Relaxed crystal structures

InVO4 (I-4), relaxed in r2SCAN:
{"group": "I-4", "cell": {"a": 5.684, "c": 8.453}, "sites": [["In", "2a", 0, 0, 0], ["V", "2c", 0, 0.5, 0.25], ["O", "8g", 0.1028, 0.2759, 0.1352]]}

CuInMo2O8 (R-3), relaxed in r2SCAN:
{"group": "R-3", "cell": {"a": 5.595, "c": 32.112}, "sites": [["In", "3a", 0, 0, 0], ["Cu", "3b", 0, 0, 0.5], ["Mo", "6c", 0, 0, 0.3899], ["O", "6c", 0, 0, 0.4448], ["O", "18f", 0.2689, 0.3418, 0.0384]]}

CuInMo2O8 (C2/m), relaxed in r2SCAN:
{"group": "C2/m", "cell": {"a": 8.879, "b": 5.933, "c": 7.298, "beta": 98.52}, "sites": [["Cu", "2a", 0, 0, 0], ["In", "2c", 0, 0, 0.5], ["Mo", "4i", 0.3359, 0, 0.2742], ["O", "4i", 0.2081, 0, 0.067], ["O", "4i", 0.2338, 0, 0.4636], ["O", "8j", 0.0466, 0.2538, 0.7122]]}

InVMoO7 (R3), relaxed in r2SCAN:
{"group": "R3", "cell": {"a": 5.501, "c": 21.716}, "sites": [["In", "3a", 0, 0, 0], ["Mo", "3a", 0, 0, 0.4229], ["O", "3a", 0, 0, 0.5063], ["V", "3a", 0, 0, 0.5911], ["O", "9b", 0.2661, 0.3393, 0.0628], ["O", "9b", 0.7182, 0.6435, 0.9491]]}

InVWO7 (R3), relaxed in r2SCAN:
{"group": "R3", "cell": {"a": 5.523, "c": 21.755}, "sites": [["In", "3a", 0, 0, 0], ["W", "3a", 0, 0, 0.4226], ["O", "3a", 0, 0, 0.506], ["V", "3a", 0, 0, 0.591], ["O", "9b", 0.2641, 0.3378, 0.0622], ["O", "9b", 0.7217, 0.6437, 0.9487]]}

In2WO4 (P-3m1), relaxed in r2SCAN:
{"group": "P-3m1", "cell": {"a": 6.159, "c": 8.229}, "sites": [["In", "1a", 0, 0, 0], ["In", "1b", 0, 0, 0.5], ["In", "2d", "1/3", "2/3", 0.816], ["W", "2d", "1/3", "2/3", 0.3267], ["O", "2d", "1/3", "2/3", 0.5455], ["O", "6i", 0.1766, 0.8234, 0.2536]]}

In2Mo3O12 (R3), relaxed in r2SCAN:
{"group": "R3", "cell": {"a": 5.96, "c": 33.875}, "sites": [["In", "3a", 0, 0, 0], ["In", "3a", 0, 0, 0.5], ["Mo", "3a", 0, 0, 0.386], ["Mo", "3a", 0, 0, 0.6148], ["Mo", "3a", 0, 0, 0.1869], ["O", "3a", 0, 0, 0.4381], ["O", "3a", 0, 0, 0.5628], ["O", "3a", 0, 0, 0.237], ["O", "9b", 0.2682, 0.2937, 0.1687], ["O", "9b", 0.1769, 0.3441, 0.0359], ["O", "9b", 0.8222, 0.6546, 0.9655]]}
